Relaxed structures from a DFT study of amorphous Ta39Al14N47

They can include metastable forms and reference structures, such as a clean host or a free molecule. Learned potentials proposed many of the starting structures, and made any amorphous part.

A host's cell (Al16N52Ta44), relaxed in r2SCAN with forces of up to 0.27 eV/Å left:
112
Lattice="11.1326 0.0606 0.1474 0.0613 11.0353 0.1161 0.15 0.1187 11.1494" pbc="T T T"
Ta 1.951 0.079 0.04
N 6.633 0.718 0.324
N 8.231 3.112 0.538
N 2.09 7.518 0.496
Al 10.901 1.858 0.585
Al 3.159 2.654 0.687
Ta 4.364 8.18 0.799
Ta 9.741 4.793 0.944
Ta 4.961 5.101 0.858
N 0.692 4.892 1.128
N 3.603 0.846 1.16
Al 8.316 1.284 1.153
Al 2.353 5.836 1.296
N 10.325 9.174 1.254
Al 6.769 9.836 1.26
Ta 7.101 6.837 1.529
N 5.307 2.997 1.625
Al 0.92 8.616 1.551
N 9.445 6.824 1.828
Al 5.302 1.054 1.942
N 1.488 10.432 2.117
Al 10.607 10.829 2.242
Ta 7.313 3.794 2.38
N 2.466 3.088 2.468
Al 8.949 8.651 2.471
N 6.005 5.353 2.651
N 4.006 8.461 2.73
N 7.844 1.834 2.948
Ta 1.741 1.188 2.971
N 9.714 4.142 2.989
Ta 0.77 4.214 3.008
N 5.94 10.553 2.961
N 1.026 8.218 3.341
Ta 10.055 2.097 3.373
Ta 4.321 6.388 3.368
Al 2.551 9.447 3.449
Ta 4.237 3.056 3.507
Ta 9.206 5.977 3.639
N 7.554 7.216 3.681
Ta 8.015 10.808 3.663
Ta 6.072 8.602 3.753
Ta 1.516 6.597 4.298
N 3.304 1.546 4.546
N 0.277 1.113 4.557
Ta 4.87 0.182 4.683
N 4.517 4.567 4.691
Ta 6.652 5.371 4.759
Ta 7.228 2.132 4.946
Al 0.307 9.007 5.013
N 3.28 7.052 5.13
Al 8.62 8.537 5.113
N 1.208 4.58 5.338
N 9.221 2.405 5.405
N 5.162 9.198 5.473
Ta 1.968 0.389 5.571
N 8.537 5.747 5.643
Ta 9.647 0.239 5.657
Ta 0.1 2.86 5.827
N 6.064 0.859 6.138
Ta 10.601 6.096 6.123
Ta 3.09 8.968 6.143
N 6.677 3.743 6.319
Al 4.809 4.029 6.424
Ta 4.913 6.998 6.391
Ta 8.807 4.001 6.752
Ta 6.92 9.898 6.788
N 1.325 1.681 7.032
N 11.051 10.066 7.109
N 3.711 10.813 7.056
Ta 2.114 4.983 7.217
N 3.898 2.824 7.431
Ta 7.764 7.015 7.364
N 9.832 7.49 7.415
N 8.634 0.255 7.524
N 4.098 5.52 7.497
Al 0.659 8.138 7.533
N 10.237 2.958 7.81
N 0.778 6.2 7.801
N 5.958 8.098 7.814
Ta 4.927 1.112 7.94
Ta 10.759 0.923 8.144
N 2.423 8.529 8.066
Al 6.792 3.138 8.174
Ta 9.427 9.351 8.252
N 8.389 5.226 8.412
Ta 4.344 9.376 8.514
Ta 2.372 1.862 8.763
N 2.048 3.941 8.829
N 6.189 10.441 8.842
Ta 10.061 6.206 9.155
N 1.141 0.147 9.314
Ta 7.71 0.587 9.317
Ta 4.201 4.071 9.255
Ta 9.134 3.264 9.498
N 11.008 8.57 9.597
Ta 6.817 8.555 9.797
Ta 6.989 5.617 9.898
N 4.413 2.235 9.999
Ta 1.88 8.706 10.007
N 9.822 1.389 10.109
N 10.674 4.488 10.213
N 8.587 9.746 10.173
Ta 4.899 0.189 10.513
N 3.569 9.721 10.515
Al 1.354 4.178 10.562
Ta 10.635 10.498 10.634
Ta 6.438 2.942 10.781
N 1.645 2.296 10.903
N 5.751 6.988 10.915
N 8.525 5.977 11.024
N 3.279 4.651 11.101
Ta 9.371 7.921 11.075

A host's cell (Al16N52Ta44), relaxed in r2SCAN with forces of up to 0.25 eV/Å left:
112
Lattice="11.2759 -0.0668 -0.0848 -0.0652 11.1624 -0.1009 -0.0816 -0.1082 10.9477" pbc="T T T"
N 5.623 6.831 0.089
Ta 8.791 10.245 0.312
Al 0.287 2.937 0.366
N 3.06 8.483 0.486
Ta 5.1 3.148 0.672
N 2.243 5.939 0.764
Ta 6.993 5.299 0.859
N 9.928 8.487 0.875
Ta 5.85 11.111 1.06
N 7.126 3.303 1.276
Ta 5.002 8.5 1.262
Ta 2.556 10.319 1.549
Al 0.187 0.518 1.587
N 7.969 0.762 1.615
Ta 4.373 5.752 1.661
N 7.133 9.328 1.704
N 3.332 3.93 1.87
Ta 2.637 1.962 1.952
Ta 8.919 2.775 2.111
Al 8.457 8.063 2.141
N 4.934 1.695 2.185
Ta 1.369 4.771 2.246
N 8.214 6.239 2.198
Ta 2.132 7.58 2.179
N 10.65 4.069 2.455
Ta 10.962 9.142 2.591
N 4.613 10.163 2.651
N 5.676 7.216 2.769
N 0.483 6.579 3.02
Al 8.86 -0.023 3.12
Ta 6.178 3.151 3.25
N 1.663 9.332 3.22
Ta 9.82 5.705 3.356
Ta 0.306 2.563 3.572
N 9.608 7.993 3.669
Ta 6.177 9.07 3.743
N 9.517 1.601 3.811
N 8.197 4.018 3.768
Ta 6.921 5.879 3.915
Ta 4.472 0.866 4.005
N 2.513 1.888 3.968
Ta 3.837 4.403 4.1
Ta 4.199 7.031 4.181
Ta 1.438 0.083 4.25
N 1.653 4.252 4.266
N 10.715 10.394 4.265
Ta 3.355 9.426 4.375
N 7.867 10.287 4.542
Al 1.08 5.98 4.832
N 6.502 1.653 4.875
Al 8.229 2.486 4.898
N 5.891 4.396 4.941
N 10.533 5.421 5.209
N 6.148 7.298 5.274
Ta 9.436 9.248 5.257
N 5.143 10.329 5.303
N 0.402 1.93 5.491
Al 10.221 0.802 5.586
Al 6.806 0.057 5.939
Ta 2.263 2.69 5.873
Al 8.977 6.217 6.057
N 2.143 9.851 6.08
Ta 5.266 2.774 6.164
N 3.672 4.237 6.211
Ta 10.478 3.748 6.341
N 1.529 6.787 6.43
N 9.072 2.072 6.48
Ta 5.18 5.674 6.602
Ta 5.609 8.649 6.653
Ta 3.655 0.15 6.843
N 9.574 7.868 6.776
N 10.246 10.52 6.766
Ta 2.91 8.157 7.148
N 1.017 3.949 7.209
N 2.05 1.157 7.344
N 9.077 4.891 7.414
N 7.104 10.124 7.415
N 6.087 3.951 7.524
N 5.432 1.203 7.551
Ta 0.116 7.499 7.716
Ta 0.848 10.608 7.826
Ta 2.559 5.245 7.867
N 4.335 9.625 7.939
N 6.144 6.776 8.231
Al 9.397 2.049 8.313
Ta 9.009 9.763 8.333
Ta 1.067 2.409 8.646
Ta 7.504 4.845 8.619
N 3.005 3.318 8.742
Ta 11.089 4.9 8.715
N 1.503 8.796 8.811
Ta 5.716 10.97 8.907
Ta 4.894 2.872 8.96
N 8.254 3.069 9.35
N 8.871 0.388 9.474
Al 4.788 5.811 9.507
N 11.114 6.972 9.708
Ta 3.337 9.527 9.735
Al 6.427 7.889 9.756
N 8.133 8.568 9.76
Al 10.797 0.485 9.865
N 5.948 4.326 10.032
Ta 1.923 6.946 10.025
N 8.354 5.727 10.337
Al 9.36 7.258 10.341
N 5.686 1.346 10.397
N 5.399 9.433 10.379
Al 2.224 0.653 10.48
Ta 0.177 9.215 10.499
Al 9.33 4.058 10.63
Ta 7.73 1.615 10.685
Ta 2.533 4.014 10.661

A host's cell (Al16N52Ta44), relaxed in r2SCAN with forces of up to 0.27 eV/Å left:
112
Lattice="10.9583 -0.2533 -0.1199 -0.2559 11.2197 0.0821 -0.1209 0.0825 11.0986" pbc="T T T"
Al 5.682 0.26 -0.042
N 0.577 10.165 0.237
N 8.559 8.552 0.392
Ta 1.799 8.338 0.541
Al 8.648 6.66 0.638
Al 8.722 0.463 0.95
N 0.246 3.154 0.99
Ta 4.105 3.21 1.016
N 4.346 5.383 1.048
N 3.906 10.828 0.98
N 8.342 2.367 1.076
N 1.551 6.316 1.102
Al 4.392 8.936 1.12
N 6.776 10.801 1.133
N 9.805 5.435 1.542
N 7.151 6.216 1.617
Al 9.669 3.591 1.718
Al 8.668 9.124 2.143
Al 0.364 10.585 2.089
Al 3.514 0.646 2.349
N 9.534 10.748 2.253
N 5.767 3.179 2.441
Ta 1.714 2.803 2.477
Ta 5.68 5.163 2.535
Ta 2.842 5.441 2.581
N 1.298 8.838 2.568
Ta 0.298 6.871 2.712
N 1.675 0.665 2.796
Al 7.475 2.546 2.803
N 5.081 8.806 2.905
N 9.554 7.725 2.979
Ta 6.121 10.606 3.012
Ta 8.42 6.01 3.35
N 8.714 3.847 3.42
N 1.062 4.721 3.433
Ta 3.294 8.031 3.432
N 7.525 0.914 3.623
N 4.823 0.538 3.733
N 7.617 9.442 3.71
Ta 4.473 2.743 4.045
Ta 9.2 -0.118 4.297
N 10.181 1.644 4.32
N 6.471 5.917 4.342
N 2.533 2.434 4.427
Ta 6.308 7.956 4.547
Al 1.06 8.974 4.462
Ta 10.45 3.71 4.588
Ta 1.082 1.095 4.896
N 2.871 9.384 4.866
N -0.157 10.263 4.91
Ta 9.175 8.316 4.956
Ta 4.424 5.693 5.112
Ta 1.413 6.084 5.137
Ta 7.35 4.226 5.264
Ta 6.679 1.279 5.542
Ta 3.857 11.031 5.694
Al 2.415 3.656 5.874
N 4.687 1.665 6.208
N 7.341 8.42 6.224
N 8.201 0.052 6.254
Ta 9.625 1.708 6.426
N 0.698 2.817 6.378
N 9.218 3.78 6.364
Ta 3.817 8.173 6.354
N 2.085 0.26 6.484
Ta 9.586 5.894 6.495
N 10.192 8.032 6.708
Ta 5.028 3.569 6.781
Ta -0.1 10.345 7.085
N 0.688 5.999 7.188
Ta 6.079 9.93 7.218
Ta 5.771 6.278 7.728
N 2.351 8.06 7.719
N 2.981 3.477 7.821
Ta 2.699 5.634 7.79
N 10.439 0.5 7.893
Ta 7.617 3.321 7.903
N 5.136 8.236 7.925
Ta 8.446 8.234 7.915
Ta 1.58 1.764 8.028
Ta -0.101 4.281 8.134
Ta 2.427 10.201 8.151
Ta 5.372 1.152 8.283
Ta 8.304 0.347 8.448
Ta 0.477 7.721 8.404
N 3.395 0.853 8.927
N 9.99 9.251 8.917
N 7.24 1.811 9.178
Ta 8.522 5.678 9.17
N 4.447 5.832 9.222
N 7.198 7.255 9.311
Ta 4.627 3.781 9.413
Ta 3.717 7.915 9.43
N 5.907 10.681 9.471
N 9.568 3.805 9.592
N 1.256 4.775 9.7
Al 10.593 10.946 9.724
N 6.723 4.44 9.855
N 0.971 1.662 10.052
N 2.68 9.482 10.149
Ta 6.856 9.108 10.245
N 9.32 0.534 10.341
Al 10.166 2.217 10.473
Ta 2.502 0.262 10.573
Al 10.11 8.5 10.623
Ta 2.751 5.8 10.701
N 5.27 2.163 10.771
Al 7.047 2.813 10.751
Al 1.701 3.229 10.832
Ta -0.152 5.902 10.889
Ta 5.897 6.084 10.926
N 5.282 8.143 10.944
